Relaxed structures: P2/c GdTaO4(001) on P-31m SrSb2O6(10-12)

2 cells of GdTaO4(001) on 1 of SrSb2O6(10-12), with [100] along [1-210]; the film is strained by +2.8% and −2.9% in the plane and +0.1% along its normal. The learned potential PET-MAD placed the film on the substrate, for up to three pairs of terminations. DFT then relaxed up to 6 Å on each side of the interface, with the rest of the substrate held and the rest of the film rigid, and the same atoms of each slab alone.

The interface (14 Gd, 104 O, 16 Sb, 8 Sr and 14 Ta atoms), relaxed in r2SCAN+rVV10:
156
Lattice="5.2861 0 0 0 10.603 0 0 0 50.4" pbc="T T F"
O 2.019 6.416 6.683
O 3.182 9.715 6.692
Sb 2.913 7.898 7.355
O 1.011 0.944 7.492
Sr 2.601 4.292 7.81
O 4.485 7.19 8.022
O 3.613 1.902 8.056
Sb 2.609 0.16 8.327
O 1.994 8.863 8.798
O 0.602 3.425 8.954
Sb 5.278 1.492 9.093
O 4.269 10.4 9.387
O 3.609 4.824 9.921
O 1.643 0.798 9.992
Sr 5.269 8.167 10.051
O 1.004 5.806 10.456
Sb 5.278 4.102 10.744
O 4.623 2.235 10.858
O 3.295 7.29 11.36
Sb 2.633 5.421 11.548
O 1.636 3.708 11.806
O 0.996 8.791 12.22
Sr 2.643 1.441 12.306
O 4.29 4.694 12.392
O 3.639 9.764 12.788
Sb 2.643 8.06 13.075
O 1.992 6.184 13.262
O 0.651 0.651 13.658
Sb 0 9.378 13.845
O 4.29 7.674 14.132
O 3.639 2.141 14.528
Sr 0 5.394 14.614
O 1.647 8.647 14.7
O 0.996 3.114 15.097
Sb 0 1.41 15.384
O 4.636 10.137 15.571
O 3.294 4.604 15.967
Sb 2.643 2.728 16.154
O 1.647 1.024 16.441
O 0.996 6.094 16.837
Sr 2.643 9.347 16.923
O 4.29 1.997 17.009
O 3.639 7.067 17.406
Sb 2.643 5.363 17.693
O 1.992 3.487 17.879
O 0.651 8.557 18.276
Sb 0 6.681 18.462
O 4.29 4.977 18.75
O 3.639 10.047 19.146
Sr 0 2.697 19.232
O 1.642 5.934 19.313
O 1.015 0.421 19.693
Sb 0.006 9.32 19.986
O 4.631 7.445 20.169
O 3.281 1.932 20.678
Sb 2.641 0.038 20.772
O 1.642 8.926 21.054
Sr 2.661 6.614 21.543
O 1.011 3.298 21.623
O 4.324 9.984 21.566
O 3.609 4.339 22.375
Sb 2.657 2.562 22.478
O 2.019 0.667 22.558
O 0.682 5.733 22.851
O 3.954 7.788 23.246
Sb 0.049 3.867 23.266
O 4.305 2.161 23.487
Sr 5.176 10.228 23.791
O 1.598 2.968 24.127
Sb 5.092 6.781 24.301
O 1.133 8 24.846
O 5.173 4.887 25.038
O 0.125 1.091 25.827
O 3.522 9.745 25.875
O 4.058 6.871 25.974
O 2.962 4.216 26.098
Gd 1.622 2.588 26.643
Gd 2.205 8.094 26.799
Ta 4.174 5.162 27.017
Ta 4.527 0.083 27.106
O 0.462 4.244 27.612
O 0.756 9.655 27.627
O 3.123 1.236 27.94
O 3.158 6.417 28.19
O 0.407 6.902 28.31
O 0.322 1.557 28.414
O 3.297 3.853 28.623
O 3.451 9.137 28.567
Gd 1.72 0.011 29.507
Ta 4.323 2.506 29.49
Gd 1.641 5.318 29.494
Ta 4.432 7.722 29.479
O 0.242 3.652 30.324
O 0.313 8.948 30.293
O 2.974 1.751 30.681
O 3.032 7.058 30.74
O 0.091 1.108 30.945
O 0.126 6.404 30.929
O 2.818 4.481 31.364
O 2.818 9.782 31.364
Ta 4.038 0.355 32.152
Gd 1.393 2.82 32.152
Ta 4.038 5.657 32.152
Gd 1.393 8.122 32.152
O 5.251 4.475 32.942
O 5.251 9.777 32.942
O 2.687 1.093 33.407
O 2.687 6.394 33.407
O 5.069 1.735 33.545
O 5.069 7.036 33.545
O 2.502 3.654 34.009
O 2.502 8.955 34.009
Gd 1.074 0.009 34.799
Ta 3.715 2.473 34.8
Gd 1.074 5.31 34.799
Ta 3.715 7.774 34.8
O 4.933 3.653 35.588
O 4.933 8.955 35.588
O 2.366 1.737 36.054
O 2.366 7.039 36.054
O 4.75 1.094 36.193
O 4.75 6.396 36.193
O 2.181 4.481 36.657
O 2.181 9.782 36.657
Ta 3.402 0.355 37.446
Gd 0.757 2.82 37.446
Ta 3.402 5.657 37.446
Gd 0.757 8.122 37.446
O 4.615 4.475 38.235
O 4.615 9.777 38.235
O 2.038 1.15 38.626
O 2.038 6.452 38.626
O 4.443 1.714 38.88
O 4.443 7.016 38.88
O 1.888 3.718 39.276
O 1.888 9.02 39.276
Gd 0.433 0.036 40.08
Ta 3.063 2.502 40.071
Gd 0.433 5.338 40.08
Ta 3.063 7.803 40.071
O 4.253 3.726 40.889
O 4.253 9.028 40.889
O 1.698 1.667 41.152
O 1.698 6.968 41.152
O 4.187 1.213 41.632
O 4.187 6.515 41.632
O 1.477 4.411 41.973
O 1.477 9.712 41.973
Ta 2.828 0.24 42.692
Gd 0.207 2.809 42.675
Ta 2.828 5.541 42.692
Gd 0.207 8.11 42.675
O 3.966 4.375 43.564
O 3.966 9.677 43.564
O 1.904 1.411 43.756
O 1.904 6.713 43.756

The strained slab of P2/c GdTaO4(001) alone (14 Gd, 56 O and 14 Ta atoms), relaxed in r2SCAN+rVV10:
84
Lattice="5.2861 0 0 0 10.603 0 0 0 32" pbc="T T F"
O 0.223 1.409 7.003
O 0.223 6.711 7.003
O 3.476 4.403 7.195
O 3.476 9.704 7.195
Gd 1.958 2.794 8.038
Gd 1.958 8.096 8.038
Ta 4.619 0.242 8.09
Ta 4.619 5.544 8.09
O 0.686 4.401 8.782
O 0.686 9.702 8.782
O 3.25 1.201 9.157
O 3.25 6.503 9.157
O 0.445 1.655 9.606
O 0.445 6.957 9.605
O 3.212 3.717 9.867
O 3.212 9.018 9.867
Gd 1.73 0.033 10.696
Ta 4.375 2.483 10.707
Gd 1.73 5.335 10.696
Ta 4.375 7.785 10.707
O 0.257 3.703 11.501
O 0.257 9.004 11.501
O 3.003 1.717 11.908
O 3.003 7.019 11.908
O 0.115 1.128 12.151
O 0.115 6.43 12.151
O 2.828 4.476 12.564
O 2.828 9.777 12.564
Ta 4.049 0.35 13.353
Gd 1.404 2.815 13.353
Ta 4.049 5.652 13.353
Gd 1.404 8.117 13.353
O 5.262 4.47 14.142
O 5.262 9.772 14.142
O 2.697 1.088 14.608
O 2.697 6.389 14.608
O 5.079 1.73 14.746
O 5.079 7.031 14.746
O 2.512 3.649 15.21
O 2.512 8.95 15.21
Gd 1.085 0.004 15.999
Ta 3.726 2.468 16
Gd 1.085 5.305 15.999
Ta 3.726 7.77 16
O 4.943 3.648 16.789
O 4.943 8.95 16.789
O 2.376 1.732 17.254
O 2.376 7.034 17.254
O 4.76 1.089 17.393
O 4.76 6.391 17.393
O 2.192 4.476 17.858
O 2.192 9.777 17.858
Ta 3.412 0.35 18.647
Gd 0.767 2.815 18.647
Ta 3.412 5.652 18.647
Gd 0.767 8.117 18.647
O 4.625 4.47 19.436
O 4.625 9.772 19.436
O 2.049 1.145 19.826
O 2.049 6.447 19.826
O 4.453 1.71 20.081
O 4.453 7.011 20.081
O 1.898 3.713 20.477
O 1.898 9.015 20.477
Gd 0.443 0.032 21.28
Ta 3.074 2.497 21.272
Gd 0.443 5.333 21.28
Ta 3.074 7.798 21.272
O 4.263 3.721 22.089
O 4.263 9.023 22.089
O 1.708 1.662 22.352
O 1.708 6.963 22.352
O 4.197 1.208 22.832
O 4.197 6.51 22.832
O 1.487 4.406 23.174
O 1.487 9.707 23.174
Ta 2.838 0.235 23.892
Gd 0.218 2.804 23.876
Ta 2.838 5.536 23.892
Gd 0.218 8.105 23.876
O 3.977 4.371 24.765
O 3.977 9.672 24.765
O 1.914 1.406 24.957
O 1.914 6.708 24.957
